Relaxed surfaces of Zr2Se (Pnnm)

Miller indices refer to the conventional cell with roughly a = 12.6 Å, b = 15.8 Å, c = 3.6 Å. A slab's termination, or an adsorbate's site, needn't be the most stable one. Unless it was free, the lattice is the bulk crystal's, which may come from another functional.

A (100) slab with Se3 beyond the crystal's formula (Se16Zr26), relaxed in r2SCAN:
42
Lattice="3.6242 0 0 0 15.8572 0 0 0 30.2572" pbc="T T F"
Se 0 2.553 7.841
Zr 1.812 0.578 7.948
Se 1.812 6.626 8.812
Se 0 14.606 8.832
Se 1.812 10.294 9.538
Zr 0 4.716 9.572
Zr 0 8.266 10.162
Zr 0 1.242 10.363
Zr 0 11.862 10.911
Zr 1.812 14.523 10.881
Se 1.812 3.299 11.043
Zr 1.812 6.161 11.642
Zr 1.812 9.646 12.351
Se 1.812 12.525 12.88
Zr 1.812 1.245 13.007
Zr 0 3.876 13.024
Zr 0 14.623 13.452
Zr 0 7.543 13.9
Se 1.812 5.516 14.347
Zr 0 11.14 14.439
Se 0 1.288 15.065
Se 1.812 9.216 15.193
Zr 1.812 3.211 15.819
Se 0 13.445 15.91
Zr 1.812 15.472 16.358
Zr 1.812 6.694 16.805
Zr 1.812 11.804 17.234
Zr 0 9.173 17.251
Se 0 4.596 17.377
Zr 0 1.718 17.906
Zr 0 14.089 18.615
Se 0 11.228 19.214
Zr 1.812 3.933 19.346
Zr 0 6.594 19.376
Zr 1.812 9.171 19.895
Zr 1.812 0.337 20.096
Se 0 2.366 20.719
Zr 1.812 12.645 20.686
Se 1.812 6.677 21.426
Se 0 14.554 21.445
Zr 0 8.506 22.309
Se 1.812 10.482 22.417

A (100) slab with Se7 beyond the crystal's formula (Se32Zr50), relaxed in r2SCAN:
82
Lattice="7.2484 0 0 0 15.8572 0 0 0 30.2572" pbc="T T F"
Zr 1.812 0.701 7.895
Se 3.63 2.572 7.885
Se 7.242 2.571 7.886
Se 1.813 6.587 8.819
Se 5.436 6.59 8.817
Se 3.638 14.807 8.829
Se 7.235 14.806 8.83
Zr 3.636 4.663 9.543
Zr 7.237 4.664 9.545
Se 1.812 10.262 9.53
Se 5.436 10.256 9.531
Zr 0.001 8.234 10.154
Zr 3.624 8.234 10.157
Zr 0.079 1.349 10.356
Zr 3.546 1.35 10.356
Zr 1.813 14.518 10.808
Zr 5.436 14.514 10.802
Zr 3.626 11.808 10.917
Zr 7.246 11.809 10.915
Se 1.812 3.332 11.095
Se 5.437 3.302 11.07
Zr 5.436 6.146 11.654
Zr 1.812 6.16 11.656
Zr 1.81 9.624 12.347
Zr 5.438 9.632 12.351
Se 1.812 12.523 12.865
Se 5.437 12.522 12.867
Zr 1.812 1.222 13.021
Zr 5.436 1.224 12.98
Zr 3.631 3.877 13.053
Zr 7.242 3.876 13.053
Zr 3.631 14.605 13.41
Zr 7.241 14.605 13.408
Zr 3.627 7.534 13.9
Zr 7.246 7.534 13.907
Se 1.811 5.52 14.376
Se 5.438 5.521 14.38
Zr 0.002 11.131 14.429
Zr 3.622 11.13 14.428
Se 3.63 1.282 15.058
Se 7.243 1.283 15.057
Se 1.806 9.21 15.2
Se 5.442 9.212 15.2
Zr 1.814 3.202 15.829
Zr 5.434 3.203 15.828
Se 3.625 13.448 15.882
Se 7.247 13.45 15.878
Zr 1.809 15.462 16.358
Zr 5.439 15.463 16.35
Zr 1.805 6.676 16.847
Zr 5.444 6.676 16.85
Zr 3.624 9.15 17.236
Zr 1.806 11.806 17.205
Zr 5.442 11.804 17.204
Zr 0 9.153 17.277
Se 0 4.593 17.39
Se 3.625 4.595 17.392
Zr 3.626 1.695 17.91
Zr 7.247 1.703 17.906
Zr 0 14.074 18.603
Zr 3.624 14.089 18.601
Se 0 11.231 19.187
Se 3.624 11.26 19.163
Zr 1.81 3.879 19.34
Zr 5.438 3.88 19.342
Zr 3.624 6.589 19.449
Zr 0 6.585 19.455
Zr 1.89 9.278 19.902
Zr 5.358 9.278 19.901
Zr 1.813 0.306 20.101
Zr 5.436 0.306 20.103
Se 0 2.328 20.727
Se 3.624 2.333 20.728
Zr 1.8 12.592 20.715
Zr 5.448 12.593 20.713
Se 1.798 6.878 21.428
Se 5.45 6.877 21.428
Se 0 14.519 21.44
Se 3.623 14.516 21.438
Zr 3.624 8.629 22.362
Se 1.806 10.5 22.373
Se 5.443 10.5 22.372

A (100) slab with Se2 beyond the crystal's formula (Se14Zr24), relaxed in r2SCAN:
38
Lattice="3.6242 0 0 0 15.8572 0 0 0 27.7827" pbc="T T F"
Se 0 1.329 7.583
Se 1.812 8.678 7.603
Se 0 13.537 8.279
Zr 1.812 3.159 8.488
Zr 1.812 15.537 8.927
Zr 1.812 6.602 9.234
Zr 0 9.267 9.488
Zr 1.812 12.006 9.673
Se 0 4.636 9.873
Zr 0 1.784 10.442
Zr 0 14.153 11.109
Se 0 11.245 11.609
Zr 0 6.707 11.798
Zr 1.812 4.063 11.87
Zr 1.812 9.169 12.123
Zr 1.812 0.398 12.67
Se 0 2.408 13.169
Zr 1.812 12.652 13.162
Se 1.812 6.635 13.834
Se 0 14.564 13.948
Zr 0 4.723 14.621
Se 1.812 10.337 14.614
Zr 0 8.327 15.113
Zr 0 1.241 15.659
Zr 0 11.992 15.912
Zr 1.812 14.636 15.985
Se 1.812 3.316 16.173
Zr 1.812 6.224 16.674
Zr 1.812 9.713 17.341
Se 1.812 12.564 17.909
Zr 0 4.078 18.109
Zr 1.812 1.338 18.295
Zr 0 14.531 18.549
Zr 0 7.608 18.855
Zr 0 11.088 19.295
Se 1.812 5.608 19.503
Se 0 0.749 20.179
Se 1.812 9.257 20.2

A (100) slab with Se2 beyond the crystal's formula (Se26Zr48), relaxed in r2SCAN:
74
Lattice="7.2484 0 0 0 15.8572 0 0 0 27.7827" pbc="T T F"
Se 0 1.272 7.583
Se 3.624 1.268 7.583
Se 5.436 9.388 7.783
Se 3.625 13.468 8.283
Se 7.248 13.466 8.281
Zr 1.814 3.097 8.508
Zr 5.434 3.095 8.485
Zr 1.811 15.479 8.921
Zr 5.437 15.465 8.925
Zr 5.435 6.803 9.314
Zr 1.813 6.701 9.355
Zr 0.149 9.242 9.518
Zr 3.476 9.24 9.52
Zr 5.435 11.828 9.575
Zr 1.813 11.949 9.667
Se 3.64 4.656 9.831
Se 7.232 4.657 9.824
Zr 3.63 1.75 10.426
Zr 7.242 1.752 10.427
Zr 3.627 14.111 11.1
Zr 7.246 14.108 11.096
Se 3.627 11.205 11.587
Se 7.246 11.206 11.587
Zr 3.634 6.665 11.818
Zr 7.239 6.665 11.819
Zr 1.808 4.037 11.862
Zr 5.44 4.036 11.86
Zr 5.438 9.143 12.132
Zr 1.811 9.13 12.173
Zr 1.814 0.364 12.647
Zr 5.435 0.359 12.646
Se 3.622 2.385 13.14
Zr 5.436 12.602 13.15
Se 0.003 2.374 13.152
Zr 1.813 12.611 13.161
Se 1.812 6.592 13.85
Se 5.437 6.592 13.864
Se 0 14.52 13.919
Se 3.624 14.52 13.933
Zr 0.001 4.673 14.633
Zr 3.623 4.683 14.621
Se 1.814 10.313 14.643
Se 5.434 10.302 14.63
Zr 0.001 8.287 15.137
Zr 3.622 8.293 15.135
Zr 3.625 1.201 15.609
Zr 7.247 1.214 15.651
Zr 3.628 11.965 15.92
Zr 7.245 11.965 15.922
Zr 1.802 14.593 15.964
Zr 5.446 14.594 15.963
Se 1.809 3.277 16.196
Se 5.439 3.277 16.196
Zr 1.809 6.182 16.682
Zr 5.439 6.18 16.687
Zr 1.806 9.679 17.357
Zr 5.443 9.681 17.356
Se 1.796 12.584 17.952
Se 5.453 12.586 17.958
Zr 3.623 4.02 18.115
Zr 0.001 3.9 18.207
Zr 1.961 1.311 18.263
Zr 5.288 1.313 18.265
Zr 3.623 14.629 18.427
Zr 0.001 14.732 18.469
Zr 3.625 7.55 18.862
Zr 7.247 7.536 18.858
Zr 0.002 11.024 19.298
Zr 3.622 11.025 19.275
Se 1.811 5.539 19.5
Se 5.437 5.537 19.502
Se 0 1.46 19.999
Se 1.812 9.197 20.2
Se 5.436 9.2 20.199
